Relaxed surfaces of Ru2TiGe (Fm-3m)

Miller indices refer to the conventional cell with roughly a = 6.0 Å. A slab's termination, or an adsorbate's site, needn't be the most stable one. Unless it was free, the lattice is the bulk crystal's, which may come from another functional.

A (110) slab (7 Ge, 14 Ru and 7 Ti atoms), relaxed in r2SCAN:
28
Lattice="4.2703 0 0 0 6.0391 0 0 0 27.511" pbc="T T F"
Ge 0 3.02 7.252
Ti 0 0 7.369
Ru 2.135 1.566 7.46
Ru 2.135 4.473 7.46
Ge 2.135 0 9.466
Ru 0 1.496 9.481
Ti 2.135 3.02 9.478
Ru 0 4.543 9.481
Ti 0 0 11.609
Ru 2.135 1.507 11.628
Ge 0 3.02 11.622
Ru 2.135 4.532 11.628
Ge 2.135 0 13.755
Ru 0 1.51 13.755
Ti 2.135 3.02 13.755
Ru 0 4.529 13.755
Ti 0 0 15.902
Ru 2.135 1.507 15.883
Ge 0 3.02 15.889
Ru 2.135 4.532 15.883
Ge 2.135 0 18.045
Ru 0 1.496 18.03
Ti 2.135 3.02 18.033
Ru 0 4.543 18.03
Ti 0 0 20.142
Ru 2.135 1.566 20.051
Ru 2.135 4.473 20.051
Ge 0 3.02 20.259

A (331) slab (16 Ge, 32 Ru and 16 Ti atoms), relaxed in r2SCAN:
64
Lattice="8.5406 0 0 2.1352 9.3069 0 0 0 25.7838" pbc="T T F"
Ge 4.254 2.895 7.496
Ru 2.25 1.439 7.84
Ru 6.28 1.463 7.831
Ti 6.419 9.273 8.137
Ti 2.122 9.16 8.176
Ru 8.554 7.748 8.545
Ge 2.147 6.289 8.629
Ge 6.394 6.314 8.633
Ru 4.255 7.735 8.552
Ru 4.272 4.905 9.086
Ru 8.54 5.005 9.163
Ti 2.106 3.452 9.321
Ti 6.434 3.456 9.321
Ru 8.542 1.911 9.725
Ru 4.271 1.944 9.837
Ge 2.135 0.475 10.13
Ge 6.408 0.483 10.13
Ru 2.132 8.316 10.485
Ru 6.407 8.336 10.476
Ti 4.272 6.841 10.833
Ti 8.537 6.831 10.835
Ru 2.144 5.383 11.174
Ru 6.394 5.385 11.174
Ge 4.274 3.929 11.488
Ge 8.536 3.903 11.468
Ru 2.132 2.459 11.822
Ru 6.407 2.464 11.825
Ti 4.27 0.993 12.231
Ti 8.539 1.002 12.182
Ru 4.264 8.826 12.535
Ru 8.546 8.835 12.546
Ge 2.134 7.34 12.904
Ge 6.407 7.356 12.88
Ru 4.277 5.869 13.249
Ru 8.535 5.86 13.238
Ti 2.135 4.396 13.553
Ti 6.407 4.386 13.602
Ru 4.273 2.929 13.962
Ru 8.54 2.924 13.958
Ge 2.132 1.46 14.296
Ge 6.411 1.486 14.316
Ru 0.011 0.003 14.61
Ru 4.261 0.005 14.61
Ti 8.545 7.864 14.949
Ti 4.269 7.854 14.951
Ru 2.134 6.359 15.307
Ru 6.408 6.379 15.299
Ge 4.27 4.913 15.654
Ge 8.538 4.905 15.654
Ru 2.135 3.444 15.947
Ru 6.404 3.477 16.059
Ti 4.299 1.936 16.463
Ti 8.512 1.932 16.462
Ru 6.406 0.383 16.621
Ru 2.134 0.483 16.698
Ru 8.527 6.947 17.239
Ru 4.286 6.961 17.232
Ge 2.147 8.381 17.151
Ge 6.393 8.406 17.155
Ti 2.122 5.422 17.647
Ti 6.419 5.536 17.608
Ru 4.155 3.95 17.944
Ru 8.667 3.925 17.953
Ge 2.152 2.493 18.288

A (311) slab (14 Ge, 28 Ru and 14 Ti atoms), relaxed in r2SCAN:
56
Lattice="7.3964 0 0 2.4655 8.177 0 0 0 27.4461" pbc="T T F"
Ti 2.581 8.138 7.609
Ru 4.952 0.744 7.967
Ru 6.133 4.816 8.007
Ge 2.548 1.521 8.266
Ge 3.75 5.506 8.254
Ru 7.512 2.143 8.779
Ru 8.774 6.328 8.785
Ti 4.946 2.988 9.072
Ti 6.197 7.027 9.056
Ru 2.465 3.721 9.591
Ru 3.755 7.788 9.647
Ge 6.169 0.372 10.108
Ge 7.424 4.45 10.079
Ru 3.701 1.098 10.552
Ru 4.937 5.216 10.558
Ti 1.255 1.855 10.991
Ti 2.486 5.936 10.987
Ru 6.147 2.612 11.434
Ru 7.381 6.69 11.432
Ge 3.688 3.345 11.853
Ge 4.951 7.431 11.937
Ru 0.003 0 12.364
Ru 8.625 4.089 12.36
Ti 4.93 0.749 12.813
Ti 6.161 4.828 12.796
Ru 2.47 1.492 13.281
Ru 3.694 5.571 13.271
Ge 7.396 2.23 13.723
Ge 8.629 6.319 13.723
Ru 4.926 2.968 14.165
Ru 6.168 7.067 14.175
Ti 2.467 3.712 14.633
Ti 3.701 7.809 14.65
Ru 6.168 0.371 15.086
Ru 7.393 4.46 15.083
Ge 4.911 5.206 15.509
Ge 3.709 1.116 15.593
Ru 1.25 1.849 16.012
Ru 2.481 5.948 16.014
Ti 6.141 2.605 16.455
Ti 7.376 6.701 16.459
Ru 3.695 3.362 16.894
Ru 4.925 7.422 16.888
Ge 8.624 4.088 17.338
Ge 7.369 0.01 17.367
Ru 6.107 4.85 17.799
Ru 4.931 0.74 17.855
Ti 2.451 1.472 18.374
Ti 3.665 5.61 18.39
Ru 7.281 2.318 18.667
Ru 8.485 6.309 18.661
Ge 4.848 2.939 19.18
Ge 6.112 7.131 19.192
Ru 3.729 7.822 19.439
Ru 2.444 3.716 19.479
Ti 7.281 4.5 19.837

A (100) slab (10 Ge, 20 Ru and 10 Ti atoms), relaxed in r2SCAN:
40
Lattice="6.0391 0 0 0 6.0391 0 0 0 29.7979" pbc="T T F"
Ru 1.51 1.51 7.587
Ru 1.51 4.529 7.587
Ti 0.043 0 8.812
Ge 3.06 0 8.848
Ti 2.976 3.02 8.812
Ge 5.999 3.02 8.848
Ru 4.529 1.51 10.34
Ru 4.529 4.529 10.34
Ru 1.51 1.51 10.377
Ru 1.51 4.529 10.377
Ti 3.017 0 11.866
Ge 6.019 0 11.88
Ti 0.002 3.02 11.866
Ge 3.04 3.02 11.88
Ru 1.51 1.51 13.388
Ru 4.529 1.51 13.391
Ru 1.51 4.529 13.388
Ru 4.529 4.529 13.391
Ti 0.006 0 14.899
Ge 3.016 0 14.899
Ge 0.004 3.02 14.899
Ti 3.013 3.02 14.899
Ru 1.51 1.51 16.41
Ru 4.529 1.51 16.407
Ru 1.51 4.529 16.41
Ru 4.529 4.529 16.407
Ti 3.017 0 17.932
Ge 6.019 0 17.918
Ti 0.002 3.02 17.932
Ge 3.04 3.02 17.918
Ru 1.51 1.51 19.421
Ru 1.51 4.529 19.421
Ru 4.529 1.51 19.458
Ru 4.529 4.529 19.458
Ti 0.043 0 20.985
Ge 3.06 0 20.95
Ti 2.976 3.02 20.985
Ge 5.999 3.02 20.95
Ru 1.51 1.51 22.211
Ru 1.51 4.529 22.211
